Relaxed structures: CuAu(101) on TiO2(110) (brookite structure)

The metal film is strained to fit the substrate, and the learned potential PET-MAD placed it. DFT then relaxed the substrate's upper half and the film's two nearest planes, with the rest of the film rigid.

The interface (36 Au, 36 Cu, 64 O and 32 Ti atoms), relaxed in r2SCAN+rVV10:
168
Lattice="0 5.4434 0 -21.0056 0 0 0 0 27.8721" pbc="T T F"
O -16.553 1.974 5.5
O -6.05 1.974 5.5
O -11.488 3.722 5.784
O -0.985 3.722 5.784
O -19.255 4.314 5.97
O -8.752 4.314 5.97
O -19.132 1.864 6.11
O -8.629 1.864 6.11
O -13.744 5.202 6.058
O -3.241 5.202 6.058
Ti -15.301 0.796 6.253
Ti -4.798 0.796 6.253
Ti -17.625 3.183 6.277
Ti -7.122 3.183 6.277
O -10.935 0.993 6.458
O -0.433 0.993 6.458
O -14.132 2.246 6.528
O -3.63 2.246 6.528
O -16.578 4.71 6.454
O -6.075 4.71 6.454
Ti -20.674 2.935 6.616
Ti -10.172 2.935 6.616
Ti -12.193 5.083 6.922
Ti -1.69 5.083 6.922
Ti -19.662 0.308 7.065
Ti -9.16 0.308 7.065
O -20.776 4.433 7.96
O -10.273 4.433 7.96
O -15.548 0.899 8.089
O -5.045 0.899 8.089
O -17.809 3.223 8.161
O -7.306 3.223 8.161
Ti -13.979 2.324 8.275
Ti -3.477 2.324 8.275
O -18.336 0.509 8.415
O -7.833 0.509 8.415
O -12.443 3.429 8.383
O -1.94 3.429 8.383
O -20.382 2.006 8.496
O -9.879 2.006 8.496
O -12.774 0.665 8.569
O -2.271 0.665 8.569
Ti -16.654 4.905 8.569
Ti -6.151 4.905 8.569
O -15.263 3.627 8.73
O -4.761 3.627 8.73
Ti -18.636 2.206 9.537
Ti -8.133 2.206 9.537
Ti -10.89 3.237 9.452
Ti -0.387 3.237 9.452
O -14.258 1.853 10.269
O -3.743 1.857 10.276
Ti -12.856 0.572 10.431
Ti -2.349 0.563 10.433
O -16.741 4.811 10.433
O -6.236 4.786 10.411
O -19.636 3.466 10.483
O -9.13 3.454 10.493
O -6.56 2.076 10.64
O -11.197 4.928 10.562
O -0.69 4.952 10.569
O -17.081 2.076 10.682
Ti -15.499 3.158 10.747
Ti -4.986 3.153 10.749
O -11.647 2.186 10.835
O -1.159 2.225 10.862
O -13.997 4.591 10.928
O -3.48 4.591 10.918
O -19.215 1.03 11.045
O -8.658 0.996 11.02
Ti -9.815 5.087 11.816
Ti -20.357 5.146 11.871
Ti -17.345 0.4 12.009
Ti -6.82 0.365 11.952
Ti -8.787 2.515 12.376
Ti -19.344 2.557 12.367
O -12.998 0.811 12.491
O -2.47 0.812 12.503
O -15.346 3.246 12.526
O -4.893 3.296 12.53
O -8.011 4.417 12.518
O -18.562 4.464 12.528
O -5.254 0.447 12.784
Ti -11.851 2.214 12.803
Ti -1.385 2.268 12.809
O -10.325 3.557 12.845
Ti -14.242 4.725 12.792
Ti -3.764 4.777 12.792
O -15.809 0.34 12.9
O -10.184 1.063 12.928
O -20.878 3.589 12.852
O -20.764 1.097 13.013
O -18.106 1.734 13.335
O -7.495 1.669 13.282
O -12.822 3.62 13.451
O -2.42 3.62 13.493
Cu -7.196 1.373 15.217
Cu -11.914 3.8 15.32
Cu -9.47 5.332 15.297
Au -11.773 1.035 15.439
Cu -18.666 1.886 15.37
Cu -4.86 2.754 15.373
Cu -2.492 4.134 15.429
Au -4.828 0.023 15.545
Cu -0.128 0.3 15.529
Au -7.176 4.075 15.518
Au -9.531 2.631 15.572
Cu -16.444 3.469 15.644
Au -16.385 0.687 15.662
Au -2.479 1.425 15.652
Au -14.164 2.392 15.663
Au -0.109 2.989 15.697
Au -18.8 4.601 15.671
Cu -14 5.07 15.774
Au -10.673 4.586 17.532
Au -8.364 0.579 17.575
Au -6.069 1.944 17.598
Au -3.764 3.389 17.726
Au -20.068 1.17 17.788
Au -17.748 2.816 17.817
Cu -8.396 3.308 17.808
Cu -12.919 3.417 17.792
Cu -6.149 4.65 17.832
Au -1.458 4.968 17.774
Cu -17.694 0.127 17.86
Cu -3.858 0.653 17.89
Au -12.98 0.788 17.926
Cu -15.358 1.804 17.867
Cu -10.662 2 17.859
Cu -1.457 2.254 17.895
Cu -20.099 3.936 17.887
Au -15.335 4.491 17.887
Cu -14.194 0.156 20.04
Cu -7.192 0.156 20.04
Cu -0.19 0.156 20.04
Au -16.528 1.063 20.04
Au -9.526 1.063 20.04
Au -2.524 1.063 20.04
Cu -18.862 1.97 20.04
Cu -11.86 1.97 20.04
Cu -4.858 1.97 20.04
Au -14.194 2.877 20.04
Au -7.192 2.877 20.04
Au -0.19 2.877 20.04
Cu -16.528 3.784 20.04
Cu -9.526 3.784 20.04
Cu -2.524 3.784 20.04
Au -18.862 4.692 20.04
Au -11.86 4.692 20.04
Au -4.858 4.692 20.04
Au -19.78 0.676 22.256
Au -12.778 0.676 22.256
Au -5.777 0.676 22.256
Cu -15.112 1.583 22.256
Cu -8.111 1.583 22.256
Cu -1.109 1.583 22.256
Au -17.446 2.491 22.256
Au -10.445 2.491 22.256
Au -3.443 2.491 22.256
Cu -19.78 3.398 22.256
Cu -12.778 3.398 22.256
Cu -5.777 3.398 22.256
Au -15.112 4.305 22.256
Au -8.111 4.305 22.256
Au -1.109 4.305 22.256
Cu -17.446 5.212 22.256
Cu -10.444 5.212 22.256
Cu -3.443 5.212 22.256

The strained film alone (36 Au and 36 Cu atoms), relaxed in r2SCAN+rVV10:
72
Lattice="0 5.4434 0 -21.0056 0 0 0 0 27.8721" pbc="T T F"
Au -11.595 0.38 15.297
Au -9.308 1.903 15.349
Au -13.929 1.914 15.443
Au -6.994 3.395 15.442
Cu -9.303 4.596 15.379
Cu -7.004 0.646 15.462
Cu -11.637 3.141 15.472
Au -4.678 4.915 15.542
Au -16.27 0.403 15.551
Au -2.335 1.041 15.579
Cu -4.685 2.158 15.563
Au -20.987 2.65 15.587
Au -18.618 4.271 15.588
Cu -13.861 4.526 15.613
Cu -18.601 1.524 15.718
Cu -16.218 3.103 15.674
Cu -2.348 3.718 15.658
Cu -20.979 5.331 15.693
Au -10.684 4.233 17.63
Au -8.403 0.212 17.673
Cu -10.686 1.659 17.691
Cu -8.444 2.949 17.736
Cu -12.984 3.116 17.71
Cu -17.669 0.083 17.809
Au -12.973 0.51 17.809
Cu -3.813 0.499 17.828
Au -6.105 1.644 17.764
Cu -15.281 1.709 17.783
Cu -1.444 2.161 17.817
Au -3.801 3.206 17.837
Cu -20.058 3.839 17.808
Cu -6.177 4.37 17.816
Au -20.066 1.09 17.883
Au -17.667 2.78 17.881
Au -15.303 4.411 17.851
Au -1.436 4.849 17.872
Cu -14.194 0.156 20.04
Cu -7.192 0.156 20.04
Cu -0.19 0.156 20.04
Au -16.528 1.063 20.04
Au -9.526 1.063 20.04
Au -2.524 1.063 20.04
Cu -18.862 1.97 20.04
Cu -11.86 1.97 20.04
Cu -4.858 1.97 20.04
Au -14.194 2.877 20.04
Au -7.192 2.877 20.04
Au -0.19 2.877 20.04
Cu -16.528 3.784 20.04
Cu -9.526 3.784 20.04
Cu -2.524 3.784 20.04
Au -18.862 4.692 20.04
Au -11.86 4.692 20.04
Au -4.858 4.692 20.04
Au -19.78 0.676 22.256
Au -12.778 0.676 22.256
Au -5.777 0.676 22.256
Cu -15.112 1.583 22.256
Cu -8.111 1.583 22.256
Cu -1.109 1.583 22.256
Au -17.446 2.491 22.256
Au -10.445 2.491 22.256
Au -3.443 2.491 22.256
Cu -19.78 3.398 22.256
Cu -12.778 3.398 22.256
Cu -5.777 3.398 22.256
Au -15.112 4.305 22.256
Au -8.111 4.305 22.256
Au -1.109 4.305 22.256
Cu -17.446 5.212 22.256
Cu -10.444 5.212 22.256
Cu -3.443 5.212 22.256

The substrate's slab alone (64 O and 32 Ti atoms), relaxed in r2SCAN+rVV10:
96
Lattice="0 5.4434 0 -21.0056 0 0 0 0 27.8721" pbc="T T F"
O -16.553 1.974 5.5
O -6.05 1.974 5.5
O -11.488 3.722 5.784
O -0.985 3.722 5.784
O -19.255 4.314 5.97
O -8.752 4.314 5.97
O -19.132 1.864 6.11
O -8.629 1.864 6.11
O -13.744 5.202 6.058
O -3.241 5.202 6.058
Ti -15.301 0.796 6.253
Ti -4.798 0.796 6.253
Ti -17.625 3.183 6.277
Ti -7.122 3.183 6.277
O -10.935 0.993 6.459
O -0.433 0.993 6.459
O -14.132 2.246 6.528
O -3.63 2.246 6.528
O -16.578 4.71 6.454
O -6.075 4.71 6.454
Ti -20.674 2.935 6.616
Ti -10.172 2.935 6.616
Ti -12.193 5.083 6.922
Ti -1.69 5.083 6.922
Ti -19.662 0.308 7.065
Ti -9.16 0.308 7.065
O -20.776 4.433 7.96
O -10.273 4.433 7.96
O -15.548 0.899 8.089
O -5.045 0.899 8.089
O -17.809 3.223 8.161
O -7.306 3.223 8.161
Ti -13.979 2.324 8.275
Ti -3.477 2.324 8.275
O -18.336 0.509 8.415
O -7.833 0.509 8.415
O -12.443 3.429 8.383
O -1.94 3.429 8.383
O -20.382 2.006 8.496
O -9.879 2.006 8.496
O -12.774 0.665 8.569
O -2.271 0.665 8.569
Ti -16.654 4.905 8.569
Ti -6.151 4.905 8.569
O -15.263 3.627 8.73
O -4.761 3.627 8.73
Ti -18.636 2.206 9.537
Ti -8.133 2.206 9.537
Ti -10.89 3.237 9.452
Ti -0.387 3.237 9.452
O -14.261 1.819 10.261
O -3.758 1.819 10.261
Ti -12.87 0.541 10.422
Ti -2.367 0.541 10.422
O -16.748 4.783 10.422
O -6.245 4.783 10.422
O -19.646 3.439 10.493
O -9.143 3.439 10.493
O -17.082 2.021 10.607
O -6.58 2.021 10.607
O -11.188 4.938 10.575
O -0.686 4.938 10.575
Ti -15.543 3.123 10.715
Ti -5.041 3.123 10.715
O -11.716 2.224 10.83
O -1.213 2.224 10.83
O -13.976 4.547 10.902
O -3.473 4.547 10.902
O -19.251 1.013 11.029
O -8.748 1.013 11.029
Ti -20.365 5.139 11.924
Ti -9.863 5.139 11.924
Ti -17.33 0.365 12.069
Ti -6.827 0.365 12.069
Ti -19.35 2.514 12.373
Ti -8.847 2.514 12.373
O -12.945 0.736 12.536
O -2.442 0.736 12.536
O -15.39 3.2 12.464
O -4.887 3.2 12.464
O -18.588 4.453 12.53
O -8.085 4.453 12.53
Ti -11.898 2.263 12.715
Ti -1.395 2.263 12.715
Ti -14.222 4.649 12.739
Ti -3.719 4.649 12.739
O -15.779 0.244 12.934
O -5.277 0.244 12.934
O -20.894 3.583 12.879
O -10.391 3.583 12.879
O -20.771 1.133 13.019
O -10.268 1.133 13.019
O -18.035 1.724 13.206
O -7.532 1.724 13.206
O -12.97 3.471 13.494
O -2.467 3.471 13.494

The strained film alone (36 Au and 36 Cu atoms), relaxed in r2SCAN+rVV10:
72
Lattice="0 5.4434 0 -21.0056 0 0 0 0 27.8721" pbc="T T F"
Au -16.449 1.657 15.624
Au -9.447 1.657 15.624
Au -2.445 1.657 15.624
Au -14.115 3.471 15.624
Au -7.113 3.471 15.624
Au -0.111 3.471 15.624
Au -18.783 5.285 15.624
Au -11.781 5.286 15.624
Au -4.779 5.286 15.624
Cu -14.114 0.758 15.706
Cu -7.113 0.758 15.706
Cu -0.111 0.758 15.706
Cu -18.782 2.572 15.706
Cu -11.78 2.573 15.706
Cu -4.779 2.573 15.706
Cu -16.448 4.387 15.706
Cu -9.446 4.387 15.706
Cu -2.445 4.387 15.706
Cu -17.57 0.696 17.839
Cu -10.568 0.696 17.839
Cu -3.566 0.696 17.839
Cu -15.236 2.511 17.839
Cu -8.234 2.511 17.839
Cu -1.232 2.511 17.839
Cu -19.904 4.325 17.839
Cu -12.902 4.325 17.839
Cu -5.9 4.325 17.839
Au -19.903 1.604 17.908
Au -12.901 1.604 17.908
Au -5.899 1.604 17.908
Au -17.569 3.418 17.908
Au -10.567 3.418 17.908
Au -3.565 3.418 17.908
Au -15.235 5.233 17.908
Au -8.233 5.233 17.908
Au -1.231 5.233 17.908
Cu -14.022 0.639 20.074
Cu -7.02 0.639 20.074
Cu -0.018 0.639 20.074
Au -16.356 1.546 20.074
Au -9.354 1.546 20.074
Au -2.352 1.546 20.074
Cu -18.69 2.454 20.074
Cu -11.688 2.454 20.074
Cu -4.686 2.454 20.074
Au -14.022 3.361 20.074
Au -7.02 3.361 20.074
Au -0.018 3.361 20.074
Cu -16.356 4.268 20.074
Cu -9.354 4.268 20.074
Cu -2.352 4.268 20.074
Au -18.69 5.175 20.074
Au -11.688 5.175 20.074
Au -4.686 5.175 20.074
Cu -17.274 0.252 22.29
Cu -10.272 0.252 22.29
Cu -3.27 0.252 22.29
Au -19.608 1.16 22.29
Au -12.606 1.16 22.29
Au -5.604 1.16 22.29
Cu -14.94 2.067 22.29
Cu -7.938 2.067 22.29
Cu -0.936 2.067 22.29
Au -17.274 2.974 22.29
Au -10.272 2.974 22.29
Au -3.27 2.974 22.29
Cu -19.608 3.881 22.29
Cu -12.606 3.881 22.29
Cu -5.604 3.881 22.29
Au -14.94 4.788 22.29
Au -7.938 4.788 22.29
Au -0.937 4.788 22.29
